Relaxed crystal structures

Ca2Pd2O5 (R-3m), relaxed in r2SCAN:
{"group": "R-3m", "cell": {"a": 3.57, "c": 33.42}, "sites": [["Ca", "6c", 0, 0, 0.374], ["Pd", "6c", 0, 0, 0.2023], ["O", "3a", 0, 0, 0], ["O", "6c", 0, 0, 0.1396], ["O", "6c", 0, 0, 0.2593]]}

Ca2Pd2O5 (P21/m), relaxed in r2SCAN:
{"group": "P2_1/m", "cell": {"a": 6.164, "b": 7.234, "c": 5.167, "beta": 107.49}, "sites": [["Pd", "2a", 0, 0, 0], ["Pd", "2b", 0.5, 0, 0], ["Ca", "2e", 0.1222, 0.25, 0.4971], ["Ca", "2e", 0.6262, 0.25, 0.4896], ["O", "2e", 0.9592, 0.25, 0.8372], ["O", "4f", 0.317, 0.0442, 0.264], ["O", "4f", 0.8152, 0.0445, 0.2614]]}

Ca2Pd2O5 (P21/m), relaxed in r2SCAN:
{"group": "P2_1/m", "cell": {"a": 5.599, "b": 7.524, "c": 5.327, "beta": 89.79}, "sites": [["Pd", "2b", 0.5, 0, 0], ["Pd", "2c", 0, 0, 0.5], ["Ca", "2e", 0.0724, 0.25, 0.9815], ["Ca", "2e", 0.5712, 0.25, 0.5331], ["O", "2e", 0.465, 0.25, 0.1233], ["O", "4f", 0.2999, 0.054, 0.6914], ["O", "4f", 0.8065, 0.0543, 0.8103]]}

Ca2Pd2O5 (Pbam), relaxed in r2SCAN:
{"group": "Pbam", "cell": {"a": 5.759, "b": 25.076, "c": 3.194}, "sites": [["Pd", "2a", 0, 0, 0], ["Pd", "2d", 0, 0.5, 0.5], ["Pd", "4g", 0.765, 0.1541, 0], ["Ca", "4h", 0.1954, 0.0947, 0.5], ["Ca", "4h", 0.354, 0.2275, 0.5], ["O", "4g", 0.3222, 0.0303, 0], ["O", "4g", 0.9353, 0.0823, 0], ["O", "4h", 0.9788, 0.1749, 0.5], ["O", "4h", 0.5489, 0.14, 0.5], ["O", "4g", 0.6375, 0.2288, 0]]}

Ca2Pd2O5 (Pmc21), no spin, relaxed in r2SCAN:
{"group": "Pmc2_1", "cell": {"a": 3.184, "b": 49.137, "c": 5.754}, "sites": [["Pd", "2a", 0, 0.0259, 0.814], ["Pd", "2b", 0.5, 0.0293, 0.3048], ["O", "2a", 0, 0.0443, 0.1229], ["O", "2a", 0, 0.0119, 0.4714], ["Pd", "2a", 0, 0.0843, 0.0248], ["Pd", "2b", 0.5, 0.0814, 0.5317], ["O", "2a", 0, 0.0982, 0.3548], ["O", "2a", 0, 0.0663, 0.7093], ["O", "2a", 0, 0.1259, 0.9706], ["Ca", "2b", 0.5, 0.1316, 0.2351], ["Pd", "2a", 0, 0.1626, 0.8028], ["O", "2b", 0.5, 0.1729, 1.0172], ["O", "2b", 0.5, 0.1552, 0.5855], ["O", "2a", 0, 0.2008, 0.6761], ["Ca", "2b", 0.5, 0.1995, 0.3912], ["Pd", "2a", 0, 0.2596, 0.3094], ["O", "2a", 0, 0.2219, 0.1751], ["Ca", "2b", 0.5, 0.2237, 0.8908], ["O", "2b", 0.5, 0.2501, 0.5236], ["O", "2b", 0.5, 0.269, 0.0958], ["O", "2a", 0, 0.2974, 0.4433], ["Ca", "2b", 0.5, 0.295, 0.7283], ["Pd", "2a", 0, 0.3557, 0.8103], ["O", "2a", 0, 0.3179, 0.9432], ["Ca", "2b", 0.5, 0.3203, 0.2283], ["O", "2b", 0.5, 0.3651, 1.0243], ["O", "2b", 0.5, 0.3464, 0.5963], ["O", "2a", 0, 0.3935, 0.6774], ["Ca", "2b", 0.5, 0.3912, 0.3924], ["Pd", "2a", 0, 0.4519, 0.3103], ["O", "2a", 0, 0.4141, 0.1773], ["Ca", "2b", 0.5, 0.4164, 0.8923], ["O", "2b", 0.5, 0.4425, 0.5243], ["O", "2b", 0.5, 0.4613, 0.0962], ["O", "2a", 0, 0.4897, 0.4432], ["Ca", "2b", 0.5, 0.4874, 0.7282]]}

Ca2Pd2O5 (Pmc21), relaxed in r2SCAN:
{"group": "Pmc2_1", "cell": {"a": 7.381, "b": 5.228, "c": 11.539}, "sites": [["Pd", "4c", 0.2469, 0.819, 0.13], ["Pd", "4c", 0.2538, 0.6788, 0.8745], ["O", "4c", 0.2929, 0.9892, 0.9752], ["O", "4c", 0.2112, 0.5044, 0.0285], ["O", "4c", 0.3006, 0.1484, 0.2202], ["O", "4c", 0.1973, 0.6532, 0.2881], ["O", "2b", 0.5, 0.6939, 0.1543], ["O", "2a", 0, 0.9611, 0.1093], ["Ca", "2b", 0.5, 0.1219, 0.8286], ["Ca", "2b", 0.5, 0.297, 0.0863], ["Ca", "2a", 0, 0.3748, 0.1794], ["Ca", "2a", 0, 0.1845, 0.9256]]}

Ca2Pd2O5 (P21/c), relaxed in r2SCAN:
{"group": "P2_1/n", "cell": {"a": 7.633, "b": 7.61, "c": 7.785, "beta": 86.13}, "sites": [["Pd", "2a", 0, 0, 0], ["Pd", "2b", 0.5, 0, 0], ["Pd", "2d", 0, 0, 0.5], ["Pd", "2c", 0.5, 0, 0.5], ["Ca", "4e", 0.7778, 0.2488, 0.7832], ["Ca", "4e", 0.3015, 0.2276, 0.7688], ["O", "4e", 0.0377, 0.2509, 0.9231], ["O", "4e", 0.4194, 0.2518, 0.0248], ["O", "4e", 0.7445, 0.0668, 0.0632], ["O", "4e", 0.0463, 0.0588, 0.2472], ["O", "4e", 0.5651, 0.0452, 0.7436]]}

Ca2Pd2O5 (P42/m), relaxed in r2SCAN:
{"group": "P4_2/m", "cell": {"a": 6.513, "c": 5.492}, "sites": [["Ca", "4j", 0.098, 0.2618, 0], ["Pd", "4j", 0.3148, 0.41, 0.5], ["O", "2e", 0, 0, 0.25], ["O", "8k", 0.406, 0.205, 0.2568]]}

Ca2Pd2O5 (Pnma), relaxed in r2SCAN:
{"group": "Pnma", "cell": {"a": 5.887, "b": 3.131, "c": 25.063}, "sites": [["Pd", "4c", 0.3486, 0.25, 0.1596], ["Pd", "4c", 0.6754, 0.75, 0.0632], ["Ca", "4c", 0.1756, 0.75, 0.0508], ["Ca", "4c", 0.9186, 0.75, 0.2214], ["O", "4c", 0.4592, 0.25, 0.0797], ["O", "4c", 0.8836, 0.25, 0.0426], ["O", "4c", 0.5476, 0.75, 0.1802], ["O", "4c", 0.1406, 0.75, 0.1408], ["O", "4c", 0.2102, 0.25, 0.2309]]}

Ca2Pd2O5 (Pm), relaxed in r2SCAN:
{"group": "Pm", "cell": {"a": 5.808, "b": 3.159, "c": 48.892, "beta": 88.46}, "sites": [["Pd", "1a", 0.809, 0, 0.0259], ["Pd", "1b", 0.299, 0.5, 0.0289], ["O", "1a", 0.1126, 0, 0.044], ["O", "1a", 0.4706, 0, 0.0115], ["Pd", "1a", 0.011, 0, 0.0842], ["Pd", "1b", 0.5123, 0.5, 0.0815], ["O", "1a", 0.3288, 0, 0.0982], ["O", "1a", 0.6966, 0, 0.0665], ["O", "1a", 0.9298, 0, 0.1257], ["Pd", "1b", 0.7256, 0.5, 0.139], ["O", "1a", 0.5208, 0, 0.1512], ["Ca", "1b", 0.2332, 0.5, 0.135], ["Pd", "1a", 0.3976, 0, 0.1912], ["O", "1b", 0.5934, 0.5, 0.2018], ["O", "1b", 0.1901, 0.5, 0.181], ["O", "1a", 0.2477, 0, 0.2277], ["Ca", "1b", 0.9584, 0.5, 0.2234], ["Pd", "1a", 0.8706, 0, 0.286], ["O", "1a", 0.9925, 0, 0.3241], ["O", "1a", 0.7472, 0, 0.248], ["Ca", "1b", 0.2772, 0.5, 0.3219], ["Ca", "1b", 0.4603, 0.5, 0.2511], ["O", "1b", 0.0867, 0.5, 0.2767], ["O", "1b", 0.6545, 0.5, 0.2955], ["Pd", "1a", 0.3481, 0, 0.3827], ["O", "1a", 0.2081, 0, 0.4207], ["O", "1a", 0.488, 0, 0.3446], ["Ca", "1b", 0.9241, 0.5, 0.4184], ["Ca", "1b", 0.7719, 0.5, 0.3469], ["O", "1b", 0.5597, 0.5, 0.3921], ["O", "1b", 0.1363, 0.5, 0.3733], ["Pd", "1a", 0.8261, 0, 0.4792], ["O", "1a", 0.9486, 0, 0.5173], ["O", "1a", 0.7034, 0, 0.4412], ["Ca", "1b", 0.2337, 0.5, 0.5149], ["Ca", "1b", 0.4184, 0.5, 0.4435], ["O", "1b", 0.042, 0.5, 0.4698], ["O", "1b", 0.6101, 0.5, 0.4886], ["Pd", "1a", 0.3042, 0, 0.5758], ["O", "1a", 0.1643, 0, 0.6138], ["O", "1a", 0.444, 0, 0.5377], ["Ca", "1b", 0.8803, 0.5, 0.6115], ["Ca", "1b", 0.728, 0.5, 0.5401], ["O", "1b", 0.5159, 0.5, 0.5852], ["O", "1b", 0.0924, 0.5, 0.5664], ["Pd", "1a", 0.7824, 0, 0.6723], ["O", "1a", 0.9051, 0, 0.7103], ["O", "1a", 0.6596, 0, 0.6343], ["Ca", "1b", 0.19, 0.5, 0.7081], ["Ca", "1b", 0.3746, 0.5, 0.6366], ["O", "1b", 0.9983, 0.5, 0.6629], ["O", "1b", 0.5664, 0.5, 0.6817], ["Pd", "1a", 0.2611, 0, 0.769], ["O", "1a", 0.1206, 0, 0.807], ["O", "1a", 0.4003, 0, 0.7309], ["Ca", "1b", 0.835, 0.5, 0.8039], ["Ca", "1b", 0.684, 0.5, 0.7331], ["O", "1b", 0.473, 0.5, 0.7782], ["O", "1b", 0.0493, 0.5, 0.7595], ["Pd", "1a", 0.7452, 0, 0.8639], ["O", "1b", 0.9459, 0.5, 0.8532], ["O", "1b", 0.5325, 0.5, 0.8739], ["O", "1a", 0.612, 0, 0.8273], ["Ca", "1b", 0.3206, 0.5, 0.8316], ["O", "1a", 0.2398, 0, 0.9312], ["Pd", "1b", 0.0452, 0.5, 0.9169], ["O", "1a", 0.8492, 0, 0.9038], ["Ca", "1b", 0.5473, 0.5, 0.9198], ["Pd", "1a", 0.3233, 0, 0.9729], ["Pd", "1b", 0.8158, 0.5, 0.9716], ["O", "1a", 0.6357, 0, 0.9559], ["O", "1a", 0.9814, 0, 0.988]]}

Ca2Pd2O5 (Pbam), relaxed in r2SCAN:
{"group": "Pbam", "cell": {"a": 5.879, "b": 49.014, "c": 3.136}, "sites": [["Pd", "2a", 0, 0, 0], ["Pd", "2d", 0, 0.5, 0.5], ["O", "4g", 0.3156, 0.0149, 0], ["O", "4g", 0.9292, 0.0418, 0], ["Pd", "4h", 0.7275, 0.0552, 0.5], ["O", "4g", 0.5262, 0.0676, 0], ["Ca", "4h", 0.2314, 0.052, 0.5], ["Pd", "4g", 0.4155, 0.1076, 0], ["O", "4h", 0.6134, 0.1181, 0.5], ["O", "4h", 0.2059, 0.0976, 0.5], ["O", "4g", 0.2755, 0.1441, 0], ["Ca", "4h", 0.9854, 0.1398, 0.5], ["Pd", "4g", 0.909, 0.2019, 0], ["O", "4g", 0.0371, 0.2399, 0], ["O", "4g", 0.779, 0.164, 0], ["Ca", "4h", 0.3198, 0.2378, 0.5], ["Ca", "4h", 0.4937, 0.1671, 0.5], ["O", "4h", 0.1224, 0.1926, 0.5], ["O", "4h", 0.6957, 0.2114, 0.5]]}

Ca2Pd2O5 (Pm), relaxed in r2SCAN:
{"group": "Pm", "cell": {"a": 5.82, "b": 3.168, "c": 42.861, "beta": 92.63}, "sites": [["Pd", "1a", 0, 0, 0], ["Pd", "1b", 0.4971, 0.5, 0.9973], ["O", "1a", 0.3246, 0, 0.0159], ["O", "1a", 0.6752, 0, 0.9813], ["Pd", "1a", 0.7413, 0, 0.9353], ["Pd", "1b", 0.2422, 0.5, 0.9353], ["O", "1a", 0.0676, 0, 0.9533], ["O", "1a", 0.4157, 0, 0.9173], ["Pd", "1a", 0.4864, 0, 0.8703], ["Pd", "1b", -0.015, 0.5, 0.8735], ["O", "1a", 0.808, 0, 0.8893], ["O", "1a", 0.156, 0, 0.8547], ["O", "1a", 0.5223, 0, 0.8228], ["Ca", "1b", 0.2579, 0.5, 0.8159], ["Pd", "1a", 0.6781, 0, 0.7809], ["O", "1b", 0.4613, 0.5, 0.769], ["O", "1b", 0.8978, 0.5, 0.7893], ["O", "1a", 0.7873, 0, 0.7371], ["Ca", "1b", 0.0712, 0.5, 0.7382], ["O", "1a", 0.9454, 0, 0.0475], ["Pd", "1b", 0.7495, 0.5, 0.0626], ["O", "1a", 0.5521, 0, 0.0765], ["Ca", "1b", 0.2539, 0.5, 0.0579], ["Pd", "1a", 0.4537, 0, 0.122], ["O", "1b", 0.6553, 0.5, 0.1343], ["O", "1b", 0.2411, 0.5, 0.1105], ["O", "1a", 0.3254, 0, 0.1638], ["Ca", "1b", 0.0344, 0.5, 0.1586], ["Pd", "1a", 0.9841, 0, 0.23], ["O", "1a", 0.1299, 0, 0.2736], ["O", "1a", 0.838, 0, 0.1868], ["Ca", "1b", 0.4118, 0.5, 0.2708], ["Ca", "1b", 0.5529, 0.5, 0.19], ["O", "1b", 0.1936, 0.5, 0.2195], ["O", "1b", 0.7743, 0.5, 0.241], ["Pd", "1a", 0.521, 0, 0.3401], ["O", "1a", 0.4039, 0, 0.3837], ["O", "1a", 0.6368, 0, 0.2968], ["Ca", "1b", 0.1196, 0.5, 0.3806], ["Ca", "1b", 0.9217, 0.5, 0.2991], ["O", "1b", 0.7379, 0.5, 0.3509], ["O", "1b", 0.3044, 0.5, 0.3295], ["Pd", "1a", 0.0579, 0, 0.4501], ["O", "1a", 0.2043, 0, 0.4936], ["O", "1a", 0.9127, 0, 0.4067], ["Ca", "1b", 0.4865, 0.5, 0.4906], ["Ca", "1b", 0.6293, 0.5, 0.4091], ["O", "1b", 0.2672, 0.5, 0.4394], ["O", "1b", 0.8482, 0.5, 0.4609], ["Pd", "1a", 0.5953, 0, 0.56], ["O", "1a", 0.4783, 0, 0.6035], ["O", "1a", 0.7111, 0, 0.5167], ["Ca", "1b", 0.194, 0.5, 0.6005], ["Ca", "1b", -0.0039, 0.5, 0.519], ["O", "1b", 0.8122, 0.5, 0.5708], ["O", "1b", 0.3787, 0.5, 0.5494], ["Pd", "1a", 0.1332, 0, 0.6699], ["O", "1a", 0.2809, 0, 0.7133], ["O", "1a", -0.013, 0, 0.6266], ["Ca", "1b", 0.5626, 0.5, 0.711], ["Ca", "1b", 0.7035, 0.5, 0.629], ["O", "1b", 0.3421, 0.5, 0.6592], ["O", "1b", 0.9233, 0.5, 0.6808]]}

Ca2Pd2O5 (P21/c), relaxed in r2SCAN:
{"group": "P2_1/c", "cell": {"a": 8.886, "b": 5.54, "c": 9.382, "beta": 107}, "sites": [["Ca", "4e", 0.0189, 0.0682, 0.1837], ["Ca", "4e", 0.4094, 0.0641, 0.3153], ["Pd", "4e", 0.191, 0.509, 0.0564], ["Pd", "4e", 0.2999, 0.5298, 0.4523], ["O", "4e", 0.0071, 0.2178, 0.4531], ["O", "4e", 0.1969, 0.6573, 0.8624], ["O", "4e", 0.2011, 0.1408, 0.7563], ["O", "4e", 0.3556, 0.7312, 0.6375], ["O", "4e", 0.3777, 0.2087, 0.5551]]}

Sr2Pd2O5 (P21/c), relaxed in r2SCAN:
{"group": "P2_1/c", "cell": {"a": 9.232, "b": 5.725, "c": 9.673, "beta": 106.5}, "sites": [["Sr", "4e", 0.0284, 0.0662, 0.1843], ["Sr", "4e", 0.4151, 0.0774, 0.3177], ["Pd", "4e", 0.1865, 0.5129, 0.0585], ["Pd", "4e", 0.2908, 0.5326, 0.456], ["O", "4e", 0.0099, 0.2059, 0.4533], ["O", "4e", 0.2004, 0.6601, 0.8735], ["O", "4e", 0.203, 0.1239, 0.76], ["O", "4e", 0.3377, 0.7262, 0.6373], ["O", "4e", 0.364, 0.2125, 0.5558]]}

Sr2Pd2O5 (P21/m), relaxed in r2SCAN:
{"group": "P2_1/m", "cell": {"a": 6.294, "b": 7.556, "c": 5.325, "beta": 107.32}, "sites": [["Pd", "2a", 0, 0, 0], ["Pd", "2b", 0.5, 0, 0], ["Sr", "2e", 0.1246, 0.25, 0.4956], ["Sr", "2e", 0.6245, 0.25, 0.4932], ["O", "2e", 0.9675, 0.25, 0.8626], ["O", "4f", 0.314, 0.0406, 0.2508], ["O", "4f", 0.8122, 0.0425, 0.2499]]}

Ca2Pt2O5 (P21/c), relaxed in r2SCAN:
{"group": "P2_1/c", "cell": {"a": 9.026, "b": 5.588, "c": 9.327, "beta": 107.19}, "sites": [["Ca", "4e", 0.0185, 0.0631, 0.1831], ["Ca", "4e", 0.4082, 0.0588, 0.3137], ["Pt", "4e", 0.1904, 0.5068, 0.0562], ["Pt", "4e", 0.2984, 0.5268, 0.4528], ["O", "4e", 0.0041, 0.2141, 0.4525], ["O", "4e", 0.1969, 0.6614, 0.8613], ["O", "4e", 0.1996, 0.1495, 0.7567], ["O", "4e", 0.3587, 0.7393, 0.6362], ["O", "4e", 0.3759, 0.2062, 0.555]]}

Ca2Pt2O5 (P21/m), relaxed in r2SCAN:
{"group": "P2_1/m", "cell": {"a": 6.282, "b": 7.255, "c": 5.143, "beta": 107.97}, "sites": [["Pt", "2a", 0, 0, 0], ["Pt", "2b", 0.5, 0, 0], ["Ca", "2e", 0.1256, 0.25, 0.5003], ["Ca", "2e", 0.6244, 0.25, 0.4867], ["O", "2e", 0.9566, 0.25, 0.8295], ["O", "4f", 0.3162, 0.0435, 0.2616], ["O", "4f", 0.8153, 0.044, 0.2597]]}
